Relaxed structures: P-3m1 Ta2C(01-11) on Fm-3m Ca(110)

5 cells of Ta2C(01-11) on 4 of Ca(110), with [5-4-13] along [1-1-1]; the film is strained by +1.3% and −1.1% in the plane and +0.3% along its normal. The learned potential PET-MAD placed the film on the substrate, for up to three pairs of terminations. DFT then relaxed up to 6 Å on each side of the interface, with the rest of the substrate held and the rest of the film rigid, and the same atoms of each slab alone.

The interface (25 C, 24 Ca and 50 Ta atoms), relaxed in r2SCAN+rVV10:
99
Lattice="7.8559 5.555 0 -7.8559 5.555 0 0 0 34.56" pbc="T T F"
Ca -1.97 2.772 6.649
Ca 1.958 2.772 6.649
Ca -1.97 8.327 6.649
Ca 1.958 8.327 6.649
Ca -3.929 5.549 8.541
Ca -0.001 5.549 8.541
Ca 3.927 5.549 8.541
Ca -0.001 11.104 8.541
Ca -1.958 2.778 10.475
Ca 1.97 2.779 10.475
Ca -1.958 8.333 10.475
Ca 1.97 8.334 10.475
Ca -3.931 5.547 12.39
Ca 0.017 5.554 12.416
Ca 3.896 5.557 12.411
Ca 7.83 5.553 12.393
Ca -1.961 2.712 14.472
Ca -2.078 8.26 14.47
Ca 1.906 8.54 14.718
Ca 1.904 2.438 14.935
Ca -3.473 5.436 16.031
Ca 7.256 5.44 16.027
Ca 0.141 5.516 15.977
Ca 3.637 5.517 15.973
Ta -2.822 2.307 18.176
Ta 0.315 2.336 18.224
Ta 1.887 7.846 18.205
Ta -4.396 7.89 18.227
Ta -1.26 7.862 18.177
C -5.969 6.402 18.296
C -2.852 6.386 18.33
C 0.3 6.374 18.343
C 3.475 6.375 18.341
C 6.627 6.386 18.327
Ta -1.288 4.894 18.65
Ta 1.888 4.894 18.636
Ta 5.063 4.895 18.649
Ta -4.436 4.891 18.697
Ta 0.353 10.446 18.697
Ta -1.252 1.054 20.573
Ta -5.969 6.616 20.598
Ta -2.83 6.608 20.573
Ta 0.311 6.606 20.564
Ta 3.463 6.606 20.564
C -4.4 5.093 20.778
C -1.259 5.091 20.758
C 1.887 5.094 20.753
C 5.033 5.092 20.757
C 0.318 10.648 20.778
Ta -2.823 3.542 20.953
Ta 0.318 3.55 20.952
Ta 3.456 3.551 20.952
Ta -1.259 9.097 20.952
Ta 1.887 9.093 20.956
Ta -7.54 5.352 22.907
Ta -4.397 5.352 22.907
Ta -1.255 5.352 22.907
Ta 1.887 5.352 22.907
Ta 5.03 5.352 22.907
C -2.827 3.822 23.113
C 0.316 3.822 23.113
C 3.458 3.822 23.113
C -1.255 9.377 23.113
C 1.887 9.377 23.113
Ta -1.256 2.296 23.322
Ta 1.886 2.296 23.322
Ta -2.827 7.851 23.322
Ta 0.315 7.851 23.322
Ta 3.458 7.851 23.322
Ta -2.827 4.074 25.294
Ta 0.315 4.074 25.294
Ta 3.458 4.074 25.294
Ta -1.256 9.629 25.294
Ta 1.887 9.629 25.294
C -1.254 2.559 25.49
C 1.888 2.559 25.49
C -2.826 8.114 25.49
C 0.317 8.114 25.49
C 3.459 8.114 25.49
Ta 0.318 1.045 25.626
Ta -4.396 6.6 25.626
Ta -1.253 6.6 25.626
Ta 1.889 6.6 25.626
Ta 5.031 6.6 25.626
Ta -1.257 2.694 27.601
Ta 1.886 2.694 27.601
Ta -2.828 8.249 27.601
Ta 0.314 8.249 27.601
Ta 3.457 8.249 27.601
C 0.317 1.213 27.916
Ta -5.967 5.335 27.883
Ta -2.825 5.335 27.883
Ta 0.317 5.335 27.883
Ta 3.46 5.335 27.883
Ta 6.602 5.335 27.883
C -4.396 6.768 27.916
C -1.254 6.768 27.916
C 1.888 6.768 27.916
C 5.031 6.768 27.916

The strained slab of P-3m1 Ta2C(01-11) alone (25 C and 50 Ta atoms), relaxed in r2SCAN+rVV10:
75
Lattice="7.8559 5.555 0 -7.8559 5.555 0 0 0 23.04" pbc="T T F"
Ta -2.828 2.286 6.735
Ta 0.315 2.286 6.735
C -5.97 6.364 6.678
C -2.828 6.364 6.678
C 0.315 6.364 6.679
C 3.457 6.364 6.679
C 6.6 6.365 6.678
Ta -4.399 7.84 6.735
Ta -1.256 7.841 6.735
Ta 1.886 7.841 6.735
Ta -4.399 4.909 7.03
Ta -1.256 4.909 7.03
Ta 1.886 4.909 7.03
Ta 5.028 4.909 7.03
Ta 0.315 10.464 7.03
Ta -1.256 1.042 8.984
Ta -5.97 6.597 8.984
Ta -2.828 6.597 8.984
Ta 0.315 6.597 8.984
Ta 3.457 6.597 8.984
C -4.399 5.08 9.16
C -1.257 5.08 9.16
C 1.886 5.08 9.16
C 5.028 5.08 9.16
C 0.315 10.635 9.16
Ta -2.828 3.556 9.363
Ta 0.315 3.556 9.363
Ta 3.457 3.556 9.363
Ta -1.257 9.111 9.363
Ta 1.886 9.111 9.363
Ta -7.541 5.353 11.312
Ta -4.399 5.353 11.312
Ta -1.256 5.353 11.312
Ta 1.886 5.353 11.312
Ta 5.028 5.353 11.312
C -2.828 3.823 11.518
C 0.315 3.823 11.518
C 3.457 3.823 11.518
C -1.257 9.378 11.518
C 1.886 9.378 11.518
Ta -1.257 2.297 11.727
Ta 1.885 2.297 11.727
Ta -2.828 7.852 11.727
Ta 0.314 7.852 11.727
Ta 3.456 7.852 11.727
Ta -2.828 4.075 13.699
Ta 0.314 4.075 13.699
Ta 3.457 4.075 13.699
Ta -1.257 9.63 13.699
Ta 1.885 9.63 13.699
C -1.256 2.56 13.895
C 1.887 2.56 13.895
C -2.827 8.115 13.895
C 0.316 8.115 13.895
C 3.458 8.115 13.895
Ta 0.317 1.046 14.031
Ta -4.397 6.601 14.031
Ta -1.255 6.601 14.031
Ta 1.888 6.601 14.031
Ta 5.03 6.601 14.031
Ta -1.258 2.694 16.006
Ta 1.884 2.694 16.006
Ta -2.829 8.249 16.006
Ta 0.313 8.249 16.006
Ta 3.456 8.249 16.006
C 0.316 1.214 16.321
Ta -5.969 5.335 16.288
Ta -2.826 5.335 16.288
Ta 0.316 5.335 16.288
Ta 3.459 5.335 16.288
Ta 6.601 5.336 16.288
C -4.398 6.769 16.321
C -1.255 6.769 16.321
C 1.887 6.769 16.321
C 5.029 6.769 16.321
